Relaxed crystal structures

Ce2NdNi9 (R-3m), relaxed in r2SCAN:
{"group": "R-3m", "cell": {"a": 4.927, "c": 24.488}, "sites": [["Ce", "6c", 0, 0, 0.1385], ["Nd", "3a", 0, 0, 0], ["Ni", "3b", 0, 0, 0.5], ["Ni", "6c", 0, 0, 0.3328], ["Ni", "18h", 0.1667, 0.8333, 0.251]]}

Ce2Ni4Ga3 (Cmce), relaxed in r2SCAN:
{"group": "Cmce", "cell": {"a": 5.612, "b": 15.349, "c": 6.591}, "sites": [["Ce", "8f", 0, 0.1061, 0.4251], ["Ni", "8e", 0.25, 0.4242, 0.25], ["Ni", "8f", 0, 0.1667, 0.0144], ["Ga", "4a", 0, 0, 0], ["Ga", "8e", 0.25, 0.2629, 0.25]]}

Ce2Ni4Ga3 (C2/m), relaxed in r2SCAN:
{"group": "C2/m", "cell": {"a": 9.9, "b": 4.069, "c": 8.216, "beta": 113.05}, "sites": [["Ce", "4i", 0.5929, 0, 0.3532], ["Ni", "4i", 0.6659, 0, 0.0394], ["Ni", "4i", 0.8852, 0, 0.3612], ["Ga", "2a", 0, 0, 0], ["Ga", "4i", 0.2666, 0, 0.2134]]}

Nd4Ni7In8 (Cmmm), relaxed in r2SCAN:
{"group": "Cmmm", "cell": {"a": 14.598, "b": 23.957, "c": 4.337}, "sites": [["Nd", "4g", 0.3164, 0, 0], ["Nd", "4j", 0, 0.105, 0.5], ["Nd", "8p", 0.1714, 0.3238, 0], ["Ni", "4h", 0.123, 0, 0.5], ["Ni", "8p", 0.1388, 0.1531, 0], ["Ni", "8p", 0.1447, 0.0539, 0], ["Ni", "8q", 0.0956, 0.4051, 0.5], ["In", "2a", 0, 0, 0], ["In", "2c", 0.5, 0, 0.5], ["In", "4i", 0, 0.2213, 0], ["In", "4i", 0, 0.4134, 0], ["In", "4j", 0, 0.3106, 0.5], ["In", "8q", 0.1587, 0.2158, 0.5], ["In", "8q", 0.225, 0.0937, 0.5]]}

CeNi5B2 (Immm), relaxed in r2SCAN:
{"group": "Immm", "cell": {"a": 3.448, "b": 6.136, "c": 8.461}, "sites": [["Ce", "2a", 0, 0, 0], ["Ni", "2d", 0.5, 0, 0.5], ["Ni", "8l", 0, 0.1914, 0.3413], ["B", "4j", 0.5, 0, 0.2644]]}

Ce4Ni3Ga (Pmm2), relaxed in r2SCAN:
{"group": "Pmm2", "cell": {"a": 3.706, "b": 4.338, "c": 11.006}, "sites": [["Ce", "1a", 0, 0, 0], ["Ce", "1b", 0, 0.5, 0.3019], ["Ce", "1c", 0.5, 0, 0.5168], ["Ce", "1d", 0.5, 0.5, 0.7769], ["Ni", "1a", 0, 0, 0.7157], ["Ni", "1b", 0, 0.5, 0.5786], ["Ni", "1c", 0.5, 0, 0.213], ["Ga", "1d", 0.5, 0.5, 0.0862]]}
